Relaxed structures: amorphous SiO2/HfO2 with an oxide layer of 75% Yb and 25% Nb

Each slab has the added oxide between SiO2 below and HfO2 above. Learned potentials melted, quenched and relaxed it. DFT then relaxed only its middle, for up to 12 steps.

A slab (Hf24Nb2O110Si24Yb6), relaxed in r2SCAN:
166
Lattice="10.5 0 0 0 10.5 0 0 0 29" pbc="T T F"
O 7.008 1.477 5.22
O 7.602 4.289 5.253
O 7.91 9.407 5.306
O 3.692 1.853 5.42
O 3.615 4.779 5.521
O 8.846 6.849 5.479
O 2.352 7.379 5.596
O 5.194 10.15 5.624
O 0.074 8.82 5.829
O 2.514 9.981 5.922
Si 6.789 10.482 5.864
Si 7.038 2.917 5.99
Si 9.007 8.393 6.031
Si 7.943 5.652 6.125
Si 3.836 0.393 6.174
Si 3.943 3.288 6.175
Si 2.973 6.073 6.343
Si 1.629 8.667 6.317
O 6.534 6.389 6.438
O 5.534 3.272 6.531
O 1.665 5.462 7.094
O 8.116 2.613 7.156
O 4.109 6.675 7.349
O 2.869 3.189 7.404
O 8.678 5.124 7.489
O 6.96 10.434 7.485
O 8.649 8.45 7.63
O 0.127 3.354 7.708
O 3.984 0.674 7.78
Si 5.672 6.67 7.769
Si 1.584 4.051 7.872
O 1.655 8.47 7.943
Si 9.042 3.619 8.004
Si 7.398 9.168 8.405
O 6.181 8.06 8.465
O 5.913 5.393 8.737
Si 3.732 0.634 9.321
O 1.862 4.244 9.431
Si 1.72 8.868 9.511
O 8.79 3.588 9.606
O 2.389 10.331 9.623
O 3.555 2.127 9.866
O 7.841 9.658 9.863
O 5.049 0.039 10.076
Si 5.537 5.264 10.33
O 0.32 8.95 10.336
O 2.641 7.886 10.383
O 4.09 5.892 10.662
O 8.999 1.37 10.839
O 5.404 3.713 10.818
Si 1.576 4.16 11.001
Si 9.213 2.978 11.076
Si 8.207 0.03 11.165
Si 4.121 2.821 11.197
O 6.663 6.034 11.181
O 0.323 3.227 11.289
O 1.468 5.723 11.397
Si 2.829 6.628 11.369
Si 5.303 0.162 11.668
O 2.853 3.56 11.849
Si 0.252 9.269 11.947
O 6.851 0.342 11.991
O 4.525 1.565 12.203
O 9.134 9.645 12.182
O 8.564 3.55 12.404
O 4.424 9.573 12.427
O 1.2 10.479 12.367
Si 6.933 6.456 12.717
O 3.092 6.959 12.918
O 0.334 8.012 12.959
O 6.733 8.041 13.046
O 8.444 6.221 13.158
Yb 2.918 0.239 13.416
O 5.797 5.779 13.707
Yb 4.694 7.973 13.862
Yb 8.856 8.225 14.028
Yb 9.533 4.577 14.062
O 1.104 4.912 14.283
Yb 1.45 7.01 14.54
O 2.725 8.991 14.676
O 4.23 3.503 14.79
O 5.16 10.483 14.912
O 9.776 6.737 15.32
O 2.771 1.154 15.364
Hf 5.603 4.874 15.497
O 0.065 9.437 15.471
O 7.864 9.267 15.623
O 6.469 2.931 15.684
O 9.686 3.173 15.658
Nb 4.856 1.741 15.754
Yb 2.22 4.062 15.827
O 3.184 5.955 15.912
O 5.329 7.595 15.864
O 7.648 5.133 16.073
Hf 1.79 10.013 16.24
Hf 6.041 9.383 16.514
Hf 8.209 3.126 16.856
O 3.928 2.874 17.051
Hf 9.237 9.873 17.077
O 0.529 5.452 17.186
Hf 9.107 6.271 17.193
O 5.597 0.81 17.307
O 8.27 1.185 17.297
O 0.447 0.512 17.411
O 2.251 8.443 17.402
O 5.21 5.201 17.488
Hf 3.839 6.872 17.663
O 9.922 8.107 17.835
O 4.945 8.529 18.112
O 7.415 9.303 18.07
O 9.119 4.443 18.2
O 2.022 3.675 18.266
Si 3.313 2.672 18.507
O 2.688 1.207 18.597
O 7.398 6.438 18.703
O 7.012 2.959 18.855
O 2.335 6.381 18.927
Nb 0.46 4.67 18.984
Hf 7.312 0.847 19.15
Hf 1.065 7.935 19.078
Hf 6.176 4.807 19.22
Hf 0.801 0.978 19.326
O 9.245 0.028 19.439
Hf 6.358 8.146 19.461
O 4.368 3.228 19.585
O 10.226 6.39 19.641
O 10.409 2.889 19.668
O 4.971 6.484 19.663
O 1.28 9.713 19.832
O 6.108 10.037 20.025
O 2.769 1.223 21.215
O 8.019 1.206 21.214
O 2.769 4.717 21.208
O 8.019 4.706 21.209
O 2.769 8.225 21.211
O 8.019 8.209 21.212
O 0.048 1.216 21.41
O 5.298 1.214 21.407
O 0.048 4.713 21.41
O 5.298 4.714 21.404
O 0.046 8.218 21.411
O 5.298 8.217 21.406
Hf 4.183 2.964 21.693
Hf 9.434 2.963 21.695
Hf 4.186 6.465 21.689
Hf 9.436 6.463 21.695
Hf 4.182 9.966 21.697
Hf 9.432 9.966 21.698
Hf 1.519 1.218 22.801
Hf 6.768 1.209 22.798
Hf 1.524 4.716 22.796
Hf 6.771 4.708 22.794
Hf 1.521 8.219 22.798
Hf 6.769 8.209 22.797
O 0.373 2.968 23.226
O 2.817 2.972 23.17
O 5.622 2.962 23.221
O 8.063 2.957 23.166
O 0.378 6.468 23.221
O 2.819 6.469 23.162
O 5.625 6.462 23.218
O 8.068 6.453 23.167
O 0.371 9.971 23.227
O 2.814 9.97 23.171
O 5.621 9.962 23.224
O 8.063 9.954 23.172

A slab (Hf24Nb2O110Si24Yb6), relaxed in r2SCAN:
166
Lattice="10.5 0 0 0 10.5 0 0 0 29" pbc="T T F"
O 0.666 5.363 5.03
O 9.705 2.914 5.112
O 2.442 7.147 5.4
O 10.183 0.298 5.539
O 4.953 0.424 5.471
O 7.594 1.298 5.551
O 0.193 8.203 5.637
O 2.316 9.972 5.637
Si 10.303 4.247 5.846
Si 9.18 1.547 5.889
O 4.221 5.457 5.879
Si 0.956 6.766 5.854
O 5.508 2.968 6.006
O 6.653 5.391 6.144
O 4.506 8.368 6.099
Si 0.749 9.684 6.103
Si 6.073 1.426 6.153
Si 3.874 9.891 6.174
O 9.153 5.271 6.305
Si 3.725 6.947 6.336
Si 5.353 4.503 6.523
Si 7.882 5.614 7.149
O 0.578 3.699 7.167
O 9.308 1.839 7.487
O 0.909 6.389 7.453
O 6.154 0.969 7.719
O 0.769 9.697 7.736
O 3.804 10.355 7.738
O 7.91 7.113 7.8
O 3.369 6.848 7.932
O 5.13 4.514 8.144
Si 10.492 2.656 8.263
O 7.689 4.542 8.37
O 1.204 1.643 8.641
Si 2.011 6.292 8.639
Si 4.909 0.551 8.688
Si 0.74 0.128 9.045
Si 6.316 4.675 9.253
O 4.267 1.862 9.391
Si 8.022 7.064 9.438
O 10.021 3.341 9.615
O 2.364 4.988 9.554
O 9.722 0.033 9.652
O 1.481 7.381 9.746
O 6.522 6.249 9.865
O 5.577 10.179 9.862
O 9.269 6.335 10.047
O 7.814 8.565 9.996
O 1.72 10.032 10.176
O 5.938 3.647 10.412
O 3.764 8.4 10.44
Si 2.21 8.551 10.592
Si 8.731 9.761 10.66
Si 4.75 2.574 10.763
Yb 9.842 4.671 11.142
Si 2.766 4.837 11.151
O 7.675 0.287 11.325
Yb 5.256 7.446 11.305
Si 6.055 0.011 11.402
O 3.503 3.405 11.373
O 5.308 1.432 11.78
O 3.681 6.022 11.828
O 9.643 8.989 11.751
O 7.928 4.563 11.974
O 1.399 4.942 12.043
O 1.72 8.382 12.19
O 5.773 9.206 12.283
Si 0.253 8.815 12.874
Si 8.116 4.277 13.515
O 9.746 3.838 13.583
Yb 2.071 6.382 13.588
O 0.044 7.524 13.806
O 0.287 10.126 13.79
O 7.294 2.968 14.103
O 7.71 5.505 14.456
O 3.632 5.586 14.778
O 3.405 10.267 14.972
Si 10.357 0.254 15.223
O 8.751 0.666 15.194
O 0.777 5.536 15.204
O 0.713 1.62 15.305
Hf 0.245 3.584 15.277
O 2.157 7.832 15.448
O 5.888 1.092 15.669
Nb 7.479 1.955 15.677
O 5.366 8.05 15.751
Hf 0.186 7.334 15.879
Yb 3.85 1.527 16.008
O 2.351 3.488 16.03
O 4.953 3.597 16.024
Si 3.64 4.566 15.979
Yb 7.001 6.563 16.033
O 8.745 7.678 16.145
Nb 3.679 8.794 16.073
O 9.036 3.405 16.207
O 10.434 9.644 16.406
O 4.13 10.299 17.489
O 3.563 5.083 17.567
O 7.335 2.338 17.772
O 7.324 5.02 17.754
O 0.278 4.87 17.862
O 0.172 7.585 17.903
O 3.923 7.808 17.927
O 7.24 10.11 17.948
O 3.655 2.37 18.048
O 7.098 7.624 18.028
Hf 8.932 8.806 18.014
O 0.319 2.4 18.065
Yb 5.529 3.729 18.19
Hf 1.953 3.68 18.302
Hf 9.058 3.748 18.267
Hf 5.576 9.011 18.398
O 9.291 10.44 19.217
Hf 7.289 1.067 19.433
Hf 3.666 6.503 19.441
O 2.009 10.492 19.353
Hf 3.702 0.966 19.496
Hf 0.393 1.052 19.541
Hf 7.231 6.263 19.511
Hf 0.345 6.367 19.47
O 2.075 5.153 19.631
O 5.409 5.308 19.564
O 9.015 5.214 19.68
O 8.959 7.759 19.839
O 5.472 10.447 19.776
O 5.647 2.417 19.885
O 8.904 2.444 19.901
O 2.047 2.481 19.985
O 1.994 7.595 19.994
O 5.487 7.759 19.99
O 0.256 1.298 21.585
O 3.759 1.296 21.581
O 7.258 1.3 21.58
O 0.265 6.549 21.567
O 3.759 6.547 21.578
O 7.258 6.549 21.571
O 0.264 3.823 21.77
O 3.762 3.823 21.771
O 7.262 3.827 21.768
O 0.262 9.078 21.764
O 3.763 9.074 21.777
O 7.26 9.077 21.771
Hf 2.012 2.708 22.064
Hf 5.512 2.709 22.06
Hf 9.011 2.711 22.065
Hf 2.011 7.96 22.056
Hf 5.512 7.961 22.061
Hf 9.011 7.964 22.05
Hf 0.261 0.043 23.165
Hf 3.762 0.046 23.166
Hf 7.262 0.048 23.164
Hf 0.265 5.3 23.154
Hf 3.763 5.294 23.161
Hf 7.263 5.299 23.156
O 2.011 1.34 23.54
O 5.509 1.34 23.535
O 9.005 1.344 23.542
O 2.006 6.592 23.531
O 5.515 6.589 23.534
O 9.013 6.595 23.521
O 2.014 4.15 23.586
O 5.513 4.148 23.584
O 9.014 4.154 23.584
O 2.008 9.398 23.585
O 5.514 9.398 23.592
O 9.014 9.4 23.582

A slab (Hf24Nb2O110Si24Yb6), relaxed in r2SCAN:
166
Lattice="10.5 0 0 0 10.5 0 0 0 30" pbc="T T F"
O 9.567 7.525 5.482
O 6.724 8.22 5.461
O 1.742 6.793 5.938
O 4.538 7.1 5.982
Si 8.147 7.855 6.25
Si 5.357 8.448 6.399
Si 0.199 6.823 6.46
O 7.968 3.675 6.631
O 10.166 5.298 6.71
Si 3.17 6.574 6.71
O 4.016 9.436 6.741
O 6.979 1.038 6.923
O 5.403 3.307 6.911
O 3.407 5.007 6.962
O 8.493 9.266 7.032
O 7.877 6.436 7.095
Si 6.842 2.643 7.259
Si 8.683 5.002 7.316
Si 7.304 10.127 7.744
O 6.141 8.973 7.756
Si 4.506 4.257 7.877
O 0.11 7.643 7.862
O 3.148 7.397 8.115
Si 3.329 9.028 8.19
O 1.824 9.548 8.439
O 5.345 5.358 8.791
O 6.963 2.756 8.868
O 3.683 3.305 8.888
O 8.854 4.557 8.889
Si 0.592 8.653 9.026
O 7.638 0.006 9.27
O 9.391 1.949 9.516
O 4.172 9.455 9.505
O 10.077 9.801 9.509
Si 8.343 3.229 9.64
Si 9.039 0.395 9.967
Si 2.813 3.594 10.352
Si 4.951 5.163 10.387
O 1.318 8.105 10.438
O 3.341 5.105 10.569
O 1.26 3.73 10.876
Si 4.882 9.739 10.903
O 5.534 3.733 10.951
O 8.11 3.793 11.112
O 5.32 0.803 11.231
O 5.275 6.44 11.246
O 6.171 8.799 11.309
O 3.391 2.495 11.428
O 8.771 0.107 11.509
Si 4.993 2.372 11.709
Si 1.926 8.957 11.749
O 1.316 10.427 11.743
O 7.706 6.432 11.834
O 3.689 9.24 11.933
Si 6.348 7.317 12.043
Si 8.332 4.964 12.227
Si 0.838 4.235 12.422
O 9.938 5.068 12.363
Si 8.238 0.392 12.981
O 8.029 1.967 12.978
O 1.763 8.17 13.136
O 5.535 2.55 13.232
O 1.917 5.058 13.296
O 0.632 2.953 13.428
Yb 0.927 0.883 13.528
O 7.529 4.411 13.549
O 5.809 7.512 13.578
O 7.072 9.997 13.657
Si 7.038 2.875 13.899
O 8.728 7.513 13.977
Yb 4.794 9.481 13.989
O 9.481 10.452 13.97
O 2.946 0.388 14.124
Yb 2.169 6.713 14.55
Nb 8.529 8.911 14.996
O 7.22 2.345 15.383
O 5.006 0.515 15.468
Si 3.457 0.988 15.542
Yb 1.274 3.73 15.522
O 0.482 6.138 15.599
O 3.944 8.145 15.645
O 0.882 1.463 15.724
O 3.353 2.589 15.741
Yb 5.904 6.881 15.689
O 5.739 4.844 15.842
O 3.082 5.157 15.853
O 6.849 9.181 16.122
O 10.05 9.066 16.18
O 7.911 7.025 16.482
O 2.888 0.024 16.75
Yb 6.583 0.927 16.764
Nb 4.358 4.051 16.814
O 10.118 4.052 16.941
Hf 9.708 6.133 17.049
Hf 0.851 10.404 16.952
O 5.675 2.637 17.64
Hf 3.757 8.742 17.679
O 5.413 7.487 17.829
O 2.803 3.88 18.085
Hf 7.305 8.408 18.092
O 1.77 8.839 18.191
O 7.853 10.354 18.323
O 5.002 10.116 18.394
O 5.215 4.946 18.525
O 0.61 5.781 18.525
O 9.107 7.671 18.532
O 0.485 0.533 18.695
O 8.408 5.126 18.758
Hf 10.133 3.797 18.941
Hf 6.774 3.615 19.117
O 8.629 2.515 19.195
Si 2.709 3.365 19.617
O 3.357 7.222 19.576
O 1.167 2.955 19.782
O 3.745 2.212 19.929
Hf 5.183 6.322 19.941
O 6.929 7.364 19.917
Hf 1.137 9.646 19.994
Hf 1.603 6.296 20.14
Hf 4.838 0.616 20.205
Hf 8.184 0.715 20.152
O 6.437 1.966 20.161
Hf 8.851 6.59 20.218
O 0.277 7.725 20.424
O 3.004 4.715 20.585
O 3.061 10.027 20.619
O 6.476 4.836 20.69
O 10.141 5.026 20.691
O 6.602 10.057 20.716
O 9.838 10.156 20.732
O 1.347 0.863 22.313
O 4.858 0.864 22.31
O 8.352 0.869 22.311
O 1.355 6.112 22.305
O 4.85 6.114 22.308
O 8.351 6.117 22.305
O 1.353 3.583 22.502
O 4.851 3.585 22.498
O 8.351 3.59 22.506
O 1.35 8.835 22.503
O 4.851 8.836 22.507
O 8.35 8.84 22.502
Hf 3.102 4.701 22.789
Hf 6.601 4.703 22.788
Hf 10.103 4.701 22.788
Hf 3.1 9.949 22.793
Hf 6.601 9.955 22.795
Hf 10.1 9.955 22.794
Hf 1.351 2.116 23.896
Hf 4.852 2.117 23.892
Hf 8.351 2.117 23.897
Hf 1.35 7.362 23.891
Hf 4.85 7.364 23.894
Hf 8.35 7.367 23.89
O 3.103 0.82 24.263
O 6.605 0.822 24.271
O 10.098 0.821 24.271
O 3.102 3.262 24.319
O 6.599 3.265 24.317
O 10.102 3.264 24.32
O 3.101 6.068 24.264
O 6.6 6.071 24.262
O 10.103 6.071 24.26
O 3.098 8.511 24.322
O 6.601 8.513 24.32
O 10.099 8.512 24.319

A slab (Hf24Nb2O110Si24Yb6), relaxed in r2SCAN:
166
Lattice="10.5 0 0 0 10.5 0 0 0 29" pbc="T T F"
O 8.241 4.316 5.087
O 5.349 4.508 5.22
O 0.232 5.026 5.206
O 10.277 2.437 5.609
O 2.716 5.594 5.62
O 0.695 7.567 5.677
Si 9.689 3.949 5.793
Si 6.854 4.629 5.902
O 0.072 10.287 5.855
O 8.18 1.117 6.049
Si 1.188 6.043 6.024
O 2.595 9.152 6.036
Si 3.985 4.705 6.145
O 5.634 1.477 6.269
Si 0.996 9.025 6.343
Si 9.772 1.103 6.407
O 3.477 3.138 6.384
O 6.851 6.189 6.412
O 5.046 8.304 6.848
Si 7.044 1.832 6.964
Si 4.295 1.884 7.081
O 6.988 3.467 7.053
Si 3.743 9.258 7.185
O 3.729 0.395 7.398
O 9.613 4.097 7.42
O 4.532 5.652 7.396
Si 5.669 6.847 7.351
O 0.929 5.877 7.635
O 0.747 9.041 7.954
O 9.845 1.242 8.058
O 7.288 1.22 8.46
O 4.702 2.615 8.465
Si 10.188 5.199 8.458
O 3.22 8.6 8.578
O 8.946 6.193 8.743
O 6.398 7.083 8.776
Si 8.735 1.28 9.225
Si 1.738 8.881 9.211
Si 7.741 6.772 9.674
O 0.263 4.634 9.821
O 1.936 10.344 9.855
Si 4.362 3.049 9.976
O 9.099 10.418 10.052
O 8.735 2.501 10.229
O 4.182 4.618 10.326
O 1.16 7.802 10.294
O 2.997 2.228 10.42
O 7.985 8.155 10.51
O 5.65 2.425 10.766
Si 2.864 0.673 10.85
O 7.699 5.726 10.99
O 4.377 0.143 11.13
Si 8.219 9.625 11.115
Yb 9.857 3.672 11.387
O 6.887 10.497 11.393
Si 5.675 1.029 11.546
O 2.203 5.789 11.726
Si 1.05 6.907 11.65
Si 3.777 5.26 11.805
O 10.058 6.244 12.023
O 2.12 0.424 12.252
O 4.738 6.453 12.341
Si 8.449 5.901 12.442
O 0.143 2.216 12.604
O 8.953 9.515 12.571
O 3.847 4.011 12.815
O 1.268 7.945 12.917
O 5.698 1.578 13.111
Si 1.119 1.163 13.207
O 8.594 4.426 13.17
O 7.819 6.903 13.543
Si 9.226 10.138 14.027
O 0.309 0.046 14.11
Yb 5.618 7.165 14.088
O 2.123 1.886 14.322
O 6.102 9.406 14.322
O 8.292 0.953 14.387
O 3.224 9.729 14.497
Yb 4.709 3.516 14.567
Nb 2.028 8.245 14.633
Nb 6.287 0.661 14.728
O 3.383 7.057 14.998
O 0.24 3.813 15.142
Yb 8.657 3.421 15.203
O 5.561 5.329 15.198
O 8.978 9.046 15.207
Si 1.61 3.088 15.338
O 4.575 1.44 15.427
Yb 9.127 6.843 15.398
O 2.822 4.114 15.491
O 0.815 6.965 15.683
O 6.674 2.648 15.782
Hf 2.915 0.467 16.018
O 8.167 5.196 16.201
O 6.906 7.497 16.22
O 1.611 9.382 16.338
O 1.582 1.979 16.609
O 6.616 0.234 16.727
Yb 2.415 5.835 16.698
Hf 7.756 9.145 16.944
Hf 6.302 5.654 17.077
Hf 5.862 2.059 17.628
O 9.504 3.165 17.613
O 4.4 3.417 17.582
O 4.321 6.468 17.554
O 9.344 7.682 17.566
O 4.081 0.492 17.658
O 9.458 10.354 17.663
Hf 0.538 8.911 17.993
O 6.79 3.934 18.203
O 1.8 4.211 18.281
Hf 0.755 2.424 18.388
O 1.944 7.457 18.515
O 1.471 0.046 18.687
O 6.87 6.511 18.835
O 7.353 1.674 19.045
O 7.461 9.133 18.956
Hf 8.43 3.585 19.227
Hf 3.505 3.662 19.329
Hf 3.748 7.232 19.299
Hf 8.612 0.197 19.444
Hf 8.533 7.197 19.415
Hf 3.289 0.385 19.472
O 2.196 2.148 19.739
O 4.68 1.952 19.831
O 9.388 5.381 19.779
O 4.305 9.056 19.845
O 9.832 1.975 19.882
O 9.924 8.915 19.895
O 4.313 5.419 19.967
O 3.339 0.207 21.531
O 8.589 0.21 21.534
O 3.341 3.714 21.532
O 8.59 3.707 21.533
O 3.34 7.209 21.532
O 8.589 7.211 21.532
O 0.616 0.207 21.729
O 5.87 0.21 21.729
O 0.62 3.708 21.729
O 5.869 3.709 21.73
O 0.618 7.205 21.729
O 5.869 7.21 21.728
Hf 4.757 1.958 22.013
Hf 10.005 1.959 22.015
Hf 4.755 5.46 22.016
Hf 10.005 5.456 22.016
Hf 4.755 8.96 22.015
Hf 10.004 8.956 22.015
Hf 2.091 0.207 23.116
Hf 7.343 0.209 23.12
Hf 2.093 3.708 23.119
Hf 7.342 3.708 23.119
Hf 2.092 7.206 23.119
Hf 7.341 7.209 23.118
O 0.948 1.958 23.542
O 3.389 1.96 23.484
O 6.197 1.958 23.544
O 8.639 1.962 23.491
O 0.946 5.457 23.545
O 3.389 5.462 23.491
O 6.195 5.46 23.543
O 8.636 5.46 23.487
O 0.948 8.957 23.539
O 3.39 8.958 23.489
O 6.198 8.961 23.542
O 8.64 8.959 23.491

A slab (Hf24Nb2O110Si24Yb6), relaxed in r2SCAN:
166
Lattice="10.5 0 0 0 10.5 0 0 0 29" pbc="T T F"
O 6.974 1.133 5.068
O 4.211 0.313 5.248
O 1.548 0.157 5.292
O 9.504 0.503 5.258
O 8.792 3.213 5.258
Si 8.408 1.641 5.657
O 10.424 8.464 5.786
Si 5.689 0.572 5.918
O 9.564 5.928 5.906
Si 2.854 0.858 5.964
O 3.076 2.492 6.039
Si 0.152 10.073 5.951
Si 8.686 4.574 6.203
O 7.142 5.053 6.184
O 6.045 9.573 6.413
Si 9.586 7.378 6.683
O 4.683 4.481 6.801
O 8.088 7.968 6.782
O 5.433 1.809 6.955
Si 4.251 2.934 7.101
Si 5.97 5.375 7.248
O 8.391 1.663 7.291
O 5.741 6.997 7.327
Si 6.633 8.383 7.325
O 2.651 0.529 7.574
O 0.504 2.255 7.629
O 0.215 10.229 7.587
O 9.149 4.119 7.697
Si 9.465 2.589 8.093
Si 1.196 0.878 8.208
O 10.138 7.206 8.216
O 3.826 2.789 8.64
O 6.43 4.784 8.684
O 6.766 9.087 8.768
O 9.142 2.251 9.665
O 1.17 0.771 9.791
Si 10.346 6.813 9.769
O 6.776 1.047 10
O 0.185 5.216 9.998
Si 3.682 3.212 10.161
Si 6.89 9.903 10.17
Si 6.152 4.813 10.268
O 1.237 7.561 10.257
O 2.143 3.55 10.427
O 4.582 4.508 10.532
Si 7.774 2.166 10.636
O 9.106 7.15 10.719
O 7.053 3.578 10.847
O 6.536 6.215 10.918
O 8.3 9.778 10.962
Yb 10.146 0.366 11.095
O 4.176 2.008 11.091
Si 1.1 4.545 11.133
O 5.67 9.4 11.146
O 3.561 7.866 11.607
Si 2.034 7.321 11.662
O 2.051 5.676 11.938
O 8.563 1.741 12.006
Si 4.464 9.073 12.175
Nb 7.87 6.71 12.282
O 0.467 3.765 12.377
O 3.495 10.389 12.443
Si 4.225 1.386 12.565
O 8.79 5.272 12.76
O 1.229 8.017 12.829
O 0.033 10.42 13.105
O 5.695 1.294 13.169
O 8.57 8.225 13.287
O 3.134 2.125 13.54
Yb 8.193 10.444 13.519
O 6.407 6.372 13.646
O 5.082 8.799 13.639
Yb 9.109 3.359 13.709
Yb 2.195 4.008 13.852
Yb 1.739 0.537 14.343
Hf 10.398 8.344 14.265
O 0.589 2.424 14.482
O 6.826 3.945 14.508
O 4.264 4.756 14.572
O 8.276 1.673 14.705
Si 5.875 5.244 14.659
Yb 6.308 1.999 15.146
O 0.046 6.611 15.087
Si 5.384 9.378 15.127
O 6.777 10.193 15.165
O 1.566 9.015 15.397
O 9.341 9.711 15.365
O 4.279 0.051 15.539
O 9.611 4.164 15.65
O 2.068 4.202 15.928
O 5.456 8.12 16.109
O 5.718 5.734 16.263
O 1.823 1.3 16.384
Nb 0.395 2.784 16.425
O 2.92 6.894 16.507
Hf 3.693 5.126 16.637
O 8.062 6.703 16.595
Hf 9.834 5.884 16.753
Si 1.933 8.165 16.753
Hf 8.429 0.014 16.938
Si 6.603 7.322 17.015
O 6.836 1.655 17.19
O 9.648 1.705 17.217
Hf 3.563 0.799 17.287
O 3.873 2.794 17.482
O 0.63 7.488 17.511
O 7.22 8.897 17.584
O 2.687 9.276 17.716
O 0.301 4.208 17.83
O 9.752 9.682 18.149
O 6.745 4.237 18.515
O 6.12 6.941 18.569
O 4.902 0.015 18.686
O 3.893 5.035 18.739
O 9.612 6.121 19.045
Hf 6.78 2.225 19.069
O 2.711 1.118 19.213
O 7.558 0.456 19.349
Hf 10.098 8.202 19.274
Hf 3.15 3.107 19.386
Hf 6.56 9.265 19.466
Hf 5.72 5.301 19.605
Hf 10.007 4.287 19.678
Hf 3.15 9.629 19.692
O 5.019 3.028 20.117
O 8.445 3.106 20.05
O 1.298 3.413 20.125
O 1.427 8.536 20.102
O 8.258 8.327 20.159
O 4.729 8.479 20.184
O 3.071 4.509 21.756
O 6.583 4.507 21.759
O 10.079 4.509 21.759
O 3.075 9.757 21.751
O 6.583 9.757 21.753
O 10.078 9.758 21.752
O 6.579 1.979 21.948
O 6.575 7.228 21.947
O 3.074 1.98 21.951
O 10.076 1.981 21.953
O 3.077 7.229 21.951
O 10.075 7.228 21.951
Hf 1.325 3.096 22.242
Hf 4.826 3.094 22.235
Hf 8.328 3.098 22.24
Hf 1.325 8.343 22.233
Hf 4.827 8.344 22.236
Hf 8.326 8.345 22.234
Hf 3.075 0.505 23.338
Hf 6.578 0.509 23.338
Hf 10.076 0.505 23.339
Hf 3.075 5.758 23.343
Hf 6.576 5.76 23.342
Hf 10.075 5.758 23.345
O 1.328 4.462 23.718
O 4.823 4.463 23.706
O 8.331 4.463 23.717
O 1.328 9.709 23.708
O 4.827 9.712 23.706
O 8.329 9.712 23.709
O 1.325 1.651 23.768
O 4.827 1.653 23.76
O 8.325 1.655 23.767
O 1.325 6.905 23.766
O 4.827 6.905 23.768
O 8.322 6.907 23.765
